Relaxed crystal structures

Ti2Tc (I4/mmm), relaxed in PBEsol:
{"group": "I4/mmm", "cell": {"a": 3.104, "c": 9.488}, "sites": [["Tc", "2a", 0, 0, 0], ["Ti", "4e", 0, 0, 0.3479]]}

Ti2Tc (I4/mmm), relaxed in r2SCAN:
{"group": "I4/mmm", "cell": {"a": 3.138, "c": 9.676}, "sites": [["Tc", "2a", 0, 0, 0], ["Ti", "4e", 0, 0, 0.35]]}

Ti3Tc2 (I4/mmm), relaxed in PBEsol:
{"group": "I4/mmm", "cell": {"a": 3.105, "c": 15.501}, "sites": [["Ti", "2a", 0, 0, 0], ["Tc", "4e", 0, 0, 0.3988], ["Ti", "4e", 0, 0, 0.1898]]}
